Relaxed surfaces of Ca2RuHfO6 (Cc)

Miller indices refer to the conventional cell with roughly a = 10.9 Å, b = 11.3 Å, c = 9.5 Å, beta = 124.9°. A slab's termination, or an adsorbate's site, needn't be the most stable one. Unless it was free, the lattice is the bulk crystal's, which may come from another functional.

A (001) slab (16 Ca, 8 Hf, 48 O and 8 Ru atoms, net moment 16 μB), relaxed in r2SCAN with the first 28 atoms held:
80
Lattice="7.8535 0 0 -0.2465 7.8496 0 0 0 29.1822" pbc="T T F"
O 7.031 6.891 12.949
O 4.83 0.598 13.027
O 0.872 4.529 13.009
O 3.23 2.944 13.066
Ru 2.893 0.956 13.428
Hf 6.825 0.981 13.407
Ru 2.787 4.905 13.396
Hf 6.733 4.917 13.426
O 0.977 1.336 13.837
O 4.722 5.279 13.768
O 2.349 6.84 13.767
O 6.391 2.942 13.867
Ca 4.583 3.14 15.324
O 2.55 4.45 15.316
Ca 4.365 7.049 15.337
O 6.6 0.47 15.413
O 3.339 1.215 15.358
Ca 0.694 3.056 15.378
O 7.316 5.191 15.37
Ca 0.645 7.211 15.402
O 6.397 2.884 16.93
O 4.764 5.281 16.852
O 2.35 6.9 16.912
O 0.939 1.358 16.968
Ru 2.912 0.976 17.299
Ru 6.815 0.958 17.331
Hf 2.801 4.921 17.329
Hf 6.717 4.889 17.31
O 6.673 0.338 7.54
O 3.519 1.19 7.54
O 2.632 4.573 7.555
O 7.059 5.034 7.599
Ca 4.514 7.093 7.693
Ca 4.504 3.236 7.756
Ca 0.757 3.334 7.849
Ca 0.424 6.898 7.805
O 0.961 1.378 9.035
O 6.338 2.937 9.08
O 4.739 5.309 9.146
O 2.316 6.817 9.164
Hf 2.915 0.979 9.439
Hf 6.826 0.991 9.45
Ru 2.796 4.933 9.513
Ru 6.681 4.891 9.498
O 3.252 3 9.828
O 0.811 4.48 9.847
O 4.882 0.514 9.919
O 7.104 6.825 9.893
O 6.242 4.631 11.413
O 2.441 0.762 11.506
O 7.093 1.564 11.456
Ca 4.934 2.711 11.486
Ca 1.216 2.818 11.519
O 3.018 5.331 11.478
Ca 0.986 6.581 11.484
Ca 4.904 6.652 11.461
O 4.896 0.618 17.687
O 3.198 2.945 17.73
O 0.835 4.564 17.842
O 7.011 6.894 17.766
O 7.075 1.611 19.202
O 2.527 0.676 19.255
Ca 4.933 2.645 19.297
Ca 1.168 2.791 19.336
O 6.146 4.655 19.305
O 3.107 5.471 19.331
Ca 0.843 6.66 19.341
Ca 5.045 6.841 19.328
O 4.927 0.774 20.827
O 6.902 6.913 20.786
O 3.085 2.956 20.941
O 0.791 4.695 20.857
Ru 6.909 1.053 21.05
Ru 6.71 4.831 21.115
Hf 2.913 0.888 21.173
Hf 2.922 4.985 21.215
O 0.91 1.268 21.375
O 6.519 2.923 21.454
O 4.893 5.17 21.595
O 2.469 6.854 21.787

A (001) slab (16 Ca, 8 Hf, 48 O and 8 Ru atoms, net moment 16 μB), relaxed in r2SCAN with the first 28 atoms held:
80
Lattice="7.8535 0 0 -0.2465 7.8496 0 0 0 29.1822" pbc="T T F"
O 7.031 6.891 12.949
O 4.83 0.598 13.027
O 0.872 4.529 13.009
O 3.23 2.944 13.066
Ru 2.893 0.956 13.428
Hf 6.825 0.981 13.407
Ru 2.787 4.905 13.396
Hf 6.733 4.917 13.426
O 0.977 1.336 13.837
O 4.722 5.279 13.768
O 2.349 6.84 13.767
O 6.391 2.942 13.867
Ca 4.583 3.14 15.324
O 2.55 4.45 15.316
Ca 4.365 7.049 15.337
O 6.6 0.47 15.413
O 3.339 1.215 15.358
Ca 0.694 3.056 15.378
O 7.316 5.191 15.37
Ca 0.645 7.211 15.402
O 6.397 2.884 16.93
O 4.764 5.281 16.852
O 2.35 6.9 16.912
O 0.939 1.358 16.968
Ru 2.912 0.976 17.299
Ru 6.815 0.958 17.331
Hf 2.801 4.921 17.329
Hf 6.717 4.889 17.31
O 6.674 0.336 7.544
O 3.519 1.194 7.543
O 2.622 4.579 7.561
O 7.053 5.031 7.601
Ca 4.511 7.092 7.695
Ca 4.5 3.244 7.765
Ca 0.424 6.892 7.809
Ca 0.751 3.332 7.853
O 0.959 1.381 9.045
O 6.334 2.935 9.086
O 4.738 5.316 9.149
O 2.313 6.822 9.167
Hf 2.915 0.98 9.439
Hf 6.825 0.99 9.452
Ru 2.793 4.933 9.517
Ru 6.679 4.89 9.5
O 3.251 2.996 9.834
O 0.807 4.477 9.849
O 4.881 0.517 9.926
O 7.1 6.825 9.896
O 6.241 4.629 11.417
O 2.441 0.758 11.515
O 7.094 1.561 11.463
Ca 4.931 2.708 11.483
Ca 1.219 2.819 11.514
O 3.014 5.325 11.478
Ca 0.985 6.577 11.478
Ca 4.901 6.649 11.456
O 4.847 0.621 17.701
O 3.198 2.938 17.734
O 0.835 4.552 17.831
O 6.998 6.901 17.762
O 7.084 1.503 19.222
O 2.5 0.669 19.275
Ca 4.927 2.633 19.328
Ca 1.152 2.782 19.349
O 6.163 4.635 19.295
O 3.102 5.464 19.329
Ca 0.831 6.649 19.354
Ca 5.039 6.823 19.352
O 0.792 4.679 20.842
O 6.902 6.882 20.786
O 4.925 0.759 20.852
O 3.075 2.941 20.936
Ru 6.906 1.041 21.072
Ru 6.702 4.82 21.112
Hf 2.9 0.875 21.184
Hf 2.907 4.973 21.213
O 0.894 1.261 21.429
O 6.508 2.923 21.459
O 4.877 5.158 21.577
O 2.457 6.841 21.791

A (010) slab (16 Ca, 8 Hf, 48 O and 8 Ru atoms, net moment 16 μB), relaxed in r2SCAN:
80
Lattice="9.5304 0 0 -3.2589 8.9527 0 0 0 25.8344" pbc="T T F"
O 4.13 5.72 7.692
O 1.19 1.418 7.777
O 7.228 3.693 7.786
O 0.829 8.332 7.803
O -2.048 7.312 8.265
Ca 2.966 7.766 8.438
O 4.585 3.085 8.546
Ca -0.025 3.244 8.536
Hf 0.193 0.079 8.746
Ru 3.239 4.543 8.749
Hf -0.105 6.914 8.721
Ca 3.241 1.3 8.806
Ru 6.408 2.433 8.811
O 1.665 5.855 8.779
O 8.168 1.402 8.873
Ca 6.211 5.517 8.86
O 4.996 7.714 9.673
O 5.662 0.751 9.801
O 1.949 3.304 9.816
O -0.742 5.123 9.794
O 4.045 5.062 10.413
O 0.921 0.624 10.484
O 0.117 7.79 10.454
O 6.713 3.212 10.572
Ca 1.431 5.416 11.127
Ca 7.897 1.13 11.228
O 6.639 5.961 11.283
O 3.416 1.558 11.37
Hf 4.754 0.02 11.484
Ru 1.58 2.239 11.523
Ru -1.591 4.497 11.478
Hf 4.725 6.748 11.457
O -0.292 2.975 11.588
O 2.759 7.348 11.611
Ca 4.755 3.399 11.83
Ca -1.646 7.874 11.956
O 2.187 3.773 12.594
O -0.401 5.627 12.634
O 5.373 8.282 12.621
O 6.048 1.066 12.684
O 1.228 1.151 13.2
O 7.003 3.805 13.214
O 4.418 5.542 13.15
O 0.558 8.249 13.24
Ca -0.017 3.398 13.879
Ca 3.126 7.875 14.004
O 4.389 2.872 14.223
O -1.922 7.452 14.246
Ru -0.049 6.716 14.312
Ru 0.038 0.021 14.356
Hf 6.354 2.271 14.377
Hf 3.124 4.496 14.351
O 1.787 6.034 14.465
O 8.268 1.485 14.551
Ca 6.268 5.606 14.607
Ca 3.06 0.939 14.708
O 5.083 7.688 15.262
O 5.674 0.586 15.422
O 1.747 3.314 15.381
O -0.709 5.1 15.35
O 0.888 0.647 16.04
O 4.032 5.228 16.033
O 0.32 7.78 16.019
O 6.625 3.238 16.161
Ca 7.84 1.041 16.974
Ca 1.612 5.776 17.028
O 6.538 5.878 16.961
Ru 4.778 6.909 17.023
Ru 4.869 0.066 17.086
O 3.295 1.379 17.055
Hf 1.525 2.438 17.114
Hf -1.437 4.555 17.089
O 2.956 7.562 17.288
Ca -1.654 7.721 17.298
Ca 4.596 3.289 17.396
O -0.419 2.835 17.569
O 2.458 3.856 18.031
O 5.598 8.17 18.048
O 5.759 1.244 18.142
O -0.44 5.894 18.058

A (001) slab (16 Ca, 8 Hf, 48 O and 8 Ru atoms, net moment 16 μB), relaxed in r2SCAN with the first 28 atoms held:
80
Lattice="7.8535 0 0 -0.2465 7.8496 0 0 0 29.1926" pbc="T T F"
Ru 2.893 0.956 11.892
Hf 6.825 0.981 11.871
Ru 2.787 4.905 11.86
Hf 6.733 4.917 11.89
O 4.722 5.279 12.232
O 2.349 6.84 12.231
O 0.977 1.336 12.301
O 6.391 2.942 12.33
O 3.339 1.215 13.822
Ca 0.694 3.056 13.842
Ca 4.583 3.14 13.788
O 2.55 4.45 13.78
O 7.316 5.191 13.833
Ca 4.365 7.049 13.801
O 6.6 0.47 13.877
Ca 0.645 7.211 13.866
O 4.764 5.281 15.316
O 0.939 1.358 15.432
O 6.397 2.884 15.393
O 2.35 6.9 15.376
Ru 2.912 0.976 15.763
Ru 6.815 0.958 15.795
Hf 2.801 4.921 15.793
Hf 6.717 4.889 15.774
O 4.86 0.599 16.134
O 3.226 2.922 16.135
O 0.837 4.517 16.233
O 7.008 6.905 16.204
O 0.993 1.25 7.377
O 6.513 3.042 7.602
O 4.753 5.196 7.741
O 2.483 6.753 7.748
Hf 2.859 0.875 8.006
Hf 6.971 1.041 7.977
Ru 6.677 4.844 8.06
Ru 2.869 4.902 8.136
O 4.908 0.801 8.222
O 6.891 6.847 8.325
O 3.086 2.976 8.368
O 0.832 4.642 8.441
Ca 4.919 6.75 9.748
Ca 4.886 2.701 9.83
O 2.411 0.718 9.909
O 7.148 1.536 9.865
Ca 1.235 2.876 9.935
O 6.227 4.613 9.893
Ca 0.916 6.547 9.851
O 3.049 5.418 9.974
O 4.844 0.625 11.419
O 7.014 6.892 11.383
O 3.22 2.936 11.489
O 0.861 4.535 11.465
O 2.495 0.729 17.668
O 7.04 1.412 17.693
Ca 4.995 2.623 17.684
Ca 1.11 2.707 17.673
O 3.048 5.481 17.737
Ca 0.912 6.665 17.738
Ca 5.006 6.753 17.743
O 6.191 4.66 17.784
O 4.937 0.547 19.329
O 3.316 2.958 19.269
O 0.763 4.471 19.315
O 7.048 6.879 19.361
Hf 2.925 0.998 19.748
Ru 6.857 1.022 19.656
Ru 6.658 4.885 19.707
Hf 2.754 4.909 19.753
O 0.933 1.416 19.962
O 6.347 2.918 20.045
O 2.249 6.865 20.099
O 4.742 5.309 20.167
Ca 0.547 3.184 21.394
Ca 0.367 7.001 21.359
Ca 4.729 7.259 21.411
Ca 4.542 3.164 21.492
O 6.796 0.683 21.633
O 3.528 1.172 21.644
O 7.046 5.074 21.603
O 2.513 4.277 21.652

A (22-1) slab (24 Ca, 12 Hf, 72 O and 12 Ru atoms, net moment 22 μB), relaxed in r2SCAN with the first 40 atoms held:
120
Lattice="7.8535 0 0 -0.0037 15.6115 0 0 0 25.7611" pbc="T T F"
Ca 7.155 5.829 11.435
Ca 3.241 5.816 11.531
Ca 3.382 13.7 11.647
Ca 7.081 13.676 11.566
O 0.693 3.519 11.697
O 5.375 4.26 11.736
O 0.693 8.162 11.728
O 0.687 0.456 11.755
O 5.375 7.344 11.779
O 0.694 11.307 11.789
O 5.352 12.134 11.794
O 5.376 15.266 11.757
Ca 2.844 1.967 11.87
Ca 2.708 9.732 11.938
Ca 6.732 1.913 11.954
Ca 6.842 9.797 12.1
O 4.697 9.807 13.209
O 4.699 1.905 13.263
O 2.986 4.358 13.331
O 2.928 7.421 13.336
O 2.958 12.064 13.338
O 3.018 15.209 13.342
O 0.509 5.905 13.462
O 0.562 13.613 13.464
Hf 1.029 0.015 13.73
Hf 1.013 3.898 13.703
Hf 4.95 3.918 13.735
Ru 0.99 7.822 13.693
Hf 4.922 7.801 13.719
Ru 1.009 11.693 13.715
Ru 4.912 11.725 13.697
Ru 4.933 15.596 13.718
O 1.612 1.958 14.005
O 1.437 9.753 13.953
O 6.871 0.357 14.093
O 6.914 3.44 14.095
O 6.928 8.231 14.073
O 6.889 11.363 14.096
O 5.158 13.655 14.152
O 5.206 5.861 14.326
O 1.594 4.282 7.796
Ca 3.253 5.83 7.844
O 4.761 8.101 7.799
O 4.893 11.175 7.793
O 1.467 12.258 7.805
Ca 7.522 13.695 7.81
Ca 3.098 13.873 7.817
O 1.358 15.248 7.774
O 4.734 0.406 7.869
O 4.784 3.611 7.881
Ca 7.752 5.814 7.939
O 1.574 7.441 7.906
Ca 6.643 9.607 8.023
Ca 3.043 9.625 8.11
Ca 6.598 2.002 8.174
Ca 3.046 2.119 8.196
O 0.851 2.045 9.23
O 0.848 9.736 9.182
O 7.001 4.24 9.34
O 7.059 7.421 9.353
O 6.939 15.286 9.413
O 7.03 12.261 9.468
O 4.535 13.721 9.531
O 4.587 5.802 9.595
Ru 1.132 3.914 9.744
Hf 1.145 11.703 9.735
Hf 5.058 11.707 9.714
Ru 5.017 0.04 9.786
Hf 1.106 0.054 9.759
Ru 5.041 3.891 9.784
Ru 1.135 7.826 9.781
Hf 5.063 7.797 9.791
O 3.095 0.454 10.1
O 5.443 1.963 10.077
O 5.67 9.753 10.08
O 3.102 11.23 10.121
O 3.09 3.529 10.16
O 1.359 5.828 10.192
O 3.088 8.218 10.157
O 1.436 13.707 10.288
Ca 3.121 13.635 15.345
Ca 6.973 13.598 15.546
O 4.353 0.374 15.565
Ca 3.097 5.822 15.612
O 1.391 7.437 15.624
O 4.443 11.311 15.634
O 4.452 3.567 15.703
O 1.319 4.288 15.716
Ca 7.095 5.829 15.713
O 4.5 8.223 15.714
O 1.355 12.115 15.704
O 1.292 15.139 15.749
Ca 2.704 9.723 15.923
Ca 6.729 9.762 15.902
Ca 6.722 1.999 15.991
Ca 2.769 2.029 16.088
O 6.856 7.608 17.205
O 0.763 9.691 17.238
O 6.817 11.884 17.176
O 4.62 13.721 17.197
O 6.742 15.469 17.186
O 6.784 4.05 17.268
Ru 4.797 0.044 17.413
O 0.792 1.984 17.37
O 4.653 5.81 17.412
Ru 0.954 7.71 17.476
Hf 4.792 11.696 17.529
Ru 4.789 3.869 17.578
Ru 0.977 3.99 17.636
Hf 4.816 7.844 17.611
Hf 0.97 11.791 17.605
Hf 0.949 15.514 17.634
O 5.088 1.938 17.743
O 2.956 0.249 17.875
O 1.01 5.885 17.917
O 2.826 8.009 17.876
O 2.904 3.735 17.952
O 5.237 9.765 17.976
O 2.882 11.394 18.014
O 0.922 13.663 18.312

A (20-1) slab (16 Ca, 8 Hf, 48 O and 8 Ru atoms, net moment 16 μB), relaxed in r2SCAN with the first 32 atoms held:
80
Lattice="9.63 0 0 -3.0242 9.1428 0 0 0 25.465" pbc="T T F"
O 1.043 4.69 10.829
O 7.269 0.145 10.869
Ca 2.598 0.308 11.265
Ca 8.664 2.062 11.343
Ru 2.489 3.417 11.33
Ca 5.85 4.74 11.309
Ru 5.627 1.151 11.36
Hf -0.697 5.708 11.352
Hf 5.79 7.989 11.382
Ca 2.388 6.57 11.526
O 3.971 2.173 11.828
O 7.232 6.666 11.985
O 1.203 2.323 12.422
O 1.93 8.73 12.445
O -1.306 4.08 12.458
O 4.455 6.855 12.49
O 9.106 0.066 13.007
O 6.589 1.848 12.975
O 2.863 4.555 12.993
O 0.35 6.424 13.002
O 5.587 4.482 13.601
O -0.683 8.966 13.562
Ca 0.779 4.386 14.042
Ca 3.965 8.866 13.998
Hf 0.828 1.155 14.085
Ca 4.205 2.555 14.076
Hf 7.305 3.423 14.115
Ru 4.116 5.725 14.092
Ru 0.979 7.993 14.063
Ca -2.047 7.099 14.259
O 2.626 6.976 14.561
O -0.616 2.47 14.718
O 6.314 1.933 7.687
O 6.489 8.855 7.698
O 2.852 4.215 7.761
O -0.071 6.33 7.811
O 2.645 0.23 8.023
O 5.79 4.683 8.056
Ca 7.287 6.59 8.276
Ca 3.952 2.215 8.373
O 2.806 7.23 8.449
Ca 7.31 0.009 8.615
Ca 0.669 4.176 8.577
Hf 3.988 5.532 8.595
Hf 0.841 7.836 8.601
Ru 0.868 0.918 8.65
Ru 7.078 3.28 8.652
O 8.822 2.194 9.032
O 5.391 6.917 9.647
O 2.053 2.281 9.707
O 7.949 4.88 9.73
O 4.739 0.46 9.753
O 0.451 0.164 10.399
O 6.403 2.724 10.436
O 3.73 4.702 10.359
O 0.145 7.358 10.376
O 5.35 7.004 14.944
O 4.694 0.489 15.048
O 2.187 2.375 15.089
O -1.518 5.071 15.058
O 3.791 4.629 15.688
O 0.028 7.222 15.728
O 6.416 2.69 15.823
O -2.678 9.098 15.752
O 7.216 0.095 16.591
O 1.126 4.761 16.641
Ru 5.663 7.749 16.718
Hf 5.392 1.011 16.804
Hf 2.431 3.195 16.847
Ru -0.755 5.57 16.758
Ca 2.342 6.807 16.808
Ca 8.77 1.973 16.896
Ca 5.726 4.551 17.015
O 7.315 6.788 17.164
Ca -0.836 8.85 17.206
O 4.279 2.627 17.5
O 1.319 1.858 17.695
O 8.147 4.192 17.694
O 4.58 6.627 17.66
O 1.427 8.722 17.725

A (22-3) slab (32 Ca, 16 Hf, 96 O and 16 Ru atoms, net moment 32 μB), relaxed in r2SCAN with the first 64 atoms held:
160
Lattice="7.8535 0 0 -0.4967 22.1374 0 0 0 25.7764" pbc="T T F"
O 2.493 13.233 10.897
O 2.715 2.099 10.972
Ca 2.86 4.639 11.284
Ca 2.54 15.83 11.348
Ca 6.8 4.698 11.361
O 2.633 8.204 11.441
Ca 6.694 15.904 11.388
Ru 0.767 2.105 11.502
Ru 4.67 2.114 11.466
O 6.487 7.11 11.496
Hf 0.628 7.65 11.496
Ru 4.549 7.647 11.463
Hf 0.52 13.173 11.485
Hf 4.457 13.209 11.494
O 6.33 18.171 11.513
Ru 0.392 18.71 11.503
Hf 4.337 18.74 11.491
O 2.326 19.238 11.504
Ca 2.35 10.511 11.562
Ca 1.969 21.599 11.639
Ca 6.239 10.533 11.66
Ca 6.103 21.76 11.708
O 6.646 2.142 12.005
O 6.421 13.128 12.086
O 4.454 0.416 12.482
O 1.08 3.747 12.61
O 0.194 9.364 12.553
O 4.206 11.455 12.589
O 0.811 14.905 12.602
O -0.047 20.344 12.605
O 4.068 6.13 12.66
O 3.875 17.132 12.731
O 1.194 0.906 13.046
O 4.252 3.197 13.108
O 4.886 8.801 13.123
O 1.118 12.019 13.074
O 4.006 14.318 13.185
O 0.617 17.649 13.186
O 4.636 19.803 13.221
O 0.911 6.712 13.301
O 6.545 4.947 13.665
O 6.27 15.951 13.74
Ca 6.592 7.544 14.116
Ca 2.502 18.55 14.129
Ca 6.415 18.491 14.052
Ca 2.893 7.618 14.156
Ru 0.371 15.966 14.233
Ru 0.25 21.498 14.231
O 6.188 22.055 14.209
Ca 6.402 2.225 14.33
Hf 0.655 4.923 14.262
Hf 4.572 4.887 14.253
O 2.528 9.885 14.28
Ru 4.443 10.424 14.271
Hf 0.536 10.454 14.258
O 6.378 10.952 14.271
Ru 4.322 15.956 14.269
O 2.188 20.962 14.264
Hf 4.183 21.501 14.264
Ca 2.438 2.247 14.427
Ca 6.021 13.313 14.407
Ca 2.301 13.474 14.475
O 2.348 15.994 14.772
O 2.619 4.842 14.854
O 0.73 17.552 7.73
O 4.928 3.239 7.774
O 1.017 6.705 7.778
O 4.427 8.748 7.751
O 0.789 12.042 7.783
O 4.673 14.032 7.841
O 4.266 19.557 7.838
O 1.048 1.345 7.879
O 6.262 21.715 8.037
O 6.525 10.404 8.248
Ca 6.533 12.894 8.472
Ca 6.772 2.048 8.574
Ca 2.709 13.005 8.602
Ca 3.009 2.069 8.679
Hf 0.819 5.09 8.739
Ca 6.388 7.667 8.747
O 6.349 16.45 8.748
Hf 4.421 21.26 8.715
Hf 0.327 21.739 8.708
O 2.692 4.321 8.833
Ru 4.691 4.721 8.829
O 6.615 5.245 8.765
Ca 2.554 7.949 8.844
Ru 4.636 10.231 8.806
Ru 0.554 10.506 8.781
O 2.418 15.471 8.799
Hf 4.472 15.734 8.778
Ru 0.515 16.108 8.794
Ca 6.22 18.67 8.821
O 2.375 21.487 8.839
Ca 2.291 18.804 8.85
O 2.627 10.439 9.206
O 0.4 8.71 9.71
O 0.223 19.782 9.727
O 5.061 1.043 9.794
O 4.27 6.513 9.769
O 0.009 14.359 9.828
O 3.994 17.592 9.818
O 4.891 11.987 9.864
O 0.295 3.238 9.992
O 5.092 9.177 10.342
O 4.941 20.345 10.368
O 0.504 0.391 10.458
O 4.908 3.869 10.547
O 1.042 5.905 10.508
O 0.263 11.4 10.466
O 0.81 17.022 10.499
O 4.717 15.001 10.575
O 0.422 3.12 15.228
O 4.027 12.115 15.209
O 0.148 14.208 15.202
O 4.306 1.134 15.255
O 4.815 6.698 15.264
O 4.578 17.685 15.276
O -0.25 19.931 15.337
O 0.034 8.805 15.427
O 4.76 14.767 15.811
O -0.008 17.065 15.846
O 1.148 0.57 15.869
O 5.155 3.849 15.936
O 0.267 5.969 16.038
O 4.675 9.389 16.024
O 0.797 11.434 16.077
O 4.384 20.484 16.094
O 2.483 7.662 16.509
O 6.614 1.733 16.917
Ru 0.664 2.295 16.94
Ca 2.563 10.137 16.853
Ca 6.574 10.294 16.938
O 6.281 12.618 16.936
Ru 4.253 12.973 16.925
O 2.378 13.638 16.911
O 2.196 18.77 16.857
Hf 4.57 2.019 16.986
O 2.683 2.741 16.971
Ru 4.522 7.563 16.958
Ru 0.493 7.788 16.986
Hf 0.313 13.351 16.962
Hf 4.25 18.511 17.011
Hf 0.163 19 16.998
Ca 2.257 21.407 17.01
Ca 2.355 5.028 17.109
Ca 2.093 15.985 17.111
Ca 6.122 16.07 17.234
Ca 6.137 21.628 17.201
Ca 6.413 5.169 17.304
O 6.418 7.674 17.49
O 6.178 18.512 17.65
O 4 16.803 17.901
O 0.281 20.667 17.947
O 4.44 0.399 18.019
O 0.382 3.783 17.971
O 4.282 6.022 17.955
O 0.729 9.26 18.03
O 4 11.567 18.002
O 0.12 14.989 17.974

A (221) slab (32 Ca, 16 Hf, 96 O and 16 Ru atoms, net moment 32 μB), relaxed in r2SCAN with the first 64 atoms held:
160
Lattice="7.8535 0 0 0.4894 22.1428 0 0 0 25.7809" pbc="T T F"
O 3.021 0.679 10.948
O 3.174 11.767 10.956
Ca 7.536 20.203 11.312
Ca 3.596 20.28 11.254
Ca 3.28 9.145 11.375
Ca 7.434 9.104 11.449
O 3.355 16.71 11.436
Hf 1.029 0.698 11.517
Ru 4.936 0.685 11.487
O 3.088 5.719 11.52
Ru 5.061 6.222 11.485
Ru 1.111 6.258 11.495
O 7.009 6.752 11.482
Ru 1.237 11.796 11.492
Hf 5.169 11.763 11.495
Hf 1.391 17.301 11.52
Hf 5.308 17.31 11.484
O 7.281 17.898 11.548
Ca 6.732 3.296 11.61
Ca 2.844 3.393 11.589
Ca 2.955 14.388 11.608
Ca 7.089 14.318 11.768
O 6.871 0.682 12.015
O 7.174 11.815 12.05
O 4.699 2.361 12.528
O 0.693 4.61 12.568
O 1.574 10.131 12.637
O 4.943 13.54 12.558
O 0.941 15.604 12.62
O 1.816 21.104 12.57
O 4.614 7.754 12.669
O 4.804 18.896 12.737
O 1.683 12.973 13.044
O 1.612 1.873 13.088
O 5.375 5.105 13.121
O 4.988 21.717 13.114
O 1.356 7.297 13.184
O 4.735 10.697 13.204
O 5.599 16.184 13.21
O 1.647 18.252 13.315
O 7.069 8.967 13.715
O 7.223 20.055 13.723
Ca 7.155 6.425 14.021
Ca 3.241 6.348 14.079
Ca 7.328 17.433 14.142
O 6.914 2.855 14.203
O 3.204 15.04 14.25
Ca 3.629 17.392 14.216
Hf 4.95 3.447 14.287
Hf 1.013 3.455 14.251
O 2.986 4.043 14.315
Ru 1.131 8.973 14.254
Hf 5.077 8.986 14.284
O 7.136 14.007 14.287
Ru 1.256 14.51 14.252
Ru 5.159 14.546 14.262
Hf 1.364 20.051 14.262
Ru 5.285 20.084 14.26
Ca 6.514 0.533 14.375
Ca 2.927 11.584 14.377
Ca 6.892 11.681 14.356
Ca 2.794 0.464 14.536
O 3.066 8.97 14.782
O 3.369 20.103 14.817
O 1.668 18.544 7.69
O 4.896 5.128 7.782
O 1.64 7.119 7.76
O 5.477 10.886 7.819
O 1.574 12.82 7.819
O 5.172 16.434 7.82
O 5.717 21.759 7.8
O 1.309 1.632 7.858
O 7.284 14.402 8.198
O 7.028 3.533 8.303
Ca 7.044 0.853 8.508
O 7.104 8.474 8.541
Ca 3.232 0.717 8.625
Ca 7.304 12.022 8.578
Ca 7.186 17.356 8.645
Hf 1.298 8.72 8.685
Hf 5.23 9.216 8.746
O 3.181 9.538 8.705
Ca 3.486 11.908 8.655
Ca 3.263 17.267 8.747
Hf 1.089 3.32 8.79
Ru 5.088 3.645 8.809
Ru 1.333 14.369 8.784
Hf 5.381 14.768 8.797
Ru 1.489 19.972 8.793
Ru 5.431 20.257 8.835
O 3.421 20.607 8.808
Ca 6.883 6.128 8.857
O 7.326 19.603 8.871
Ca 3.084 5.994 9.022
O 3.36 14.463 9.117
O 3.091 3.582 9.188
O 1.182 16.242 9.638
O 5.356 1.846 9.83
O 0.935 5.249 9.837
O 4.792 7.318 9.833
O 5.549 12.864 9.803
O 4.965 18.508 9.824
O 0.733 10.623 9.949
O 1.027 21.678 9.858
O 5.667 4.714 10.337
O 5.975 15.733 10.371
O 0.735 2.466 10.506
O 1.514 7.946 10.472
O 0.951 13.498 10.479
O 1.782 19.029 10.456
O 5.636 21.098 10.547
O 5.435 9.948 10.554
O 5.336 7.163 15.227
O 4.791 12.809 15.247
O 1.138 21.896 15.214
O 4.542 1.684 15.289
O 0.913 10.684 15.259
O 5.571 18.404 15.272
O 0.394 5.038 15.434
O 0.796 16.101 15.359
O 1.589 13.357 15.83
O 5.768 21.225 15.828
O 0.728 7.814 15.884
O 5.649 10.128 15.904
O 5.366 15.663 15.904
O 1.272 2.381 16.041
O 1 19.059 16.074
O 5.134 4.303 16.186
O 2.981 6.106 16.562
O 3.209 17.358 16.679
Ca 3.281 14.738 16.823
O 2.827 0.14 16.884
Ru 0.799 0.57 16.946
Hf 4.99 6.32 16.949
Ru 5.21 17.515 16.948
Ru 4.748 0.802 16.986
O 6.766 1.236 16.958
Ca 7.133 3.526 17.025
Ca 3.011 3.559 16.963
Ru 0.99 6.063 16.951
Hf 1.116 11.511 17.032
Hf 5.053 11.984 16.999
Ca 7.112 14.562 17.032
Hf 1.194 17.081 16.979
Ca 2.826 8.847 17.15
O 3.16 11.227 17.084
O 7.11 12.252 17.125
Ca 3.055 20.058 17.114
Ca 7.05 19.94 17.211
Ca 6.917 8.708 17.318
O 6.916 6.195 17.478
O 7.073 17.402 17.457
O 4.75 7.998 17.921
O 4.898 13.657 17.917
O 1.33 15.427 17.944
O 4.959 19.067 17.936
O 1.218 4.605 18.024
O 0.877 9.861 18
O 1.016 21.222 17.975
O 4.403 2.106 18.15
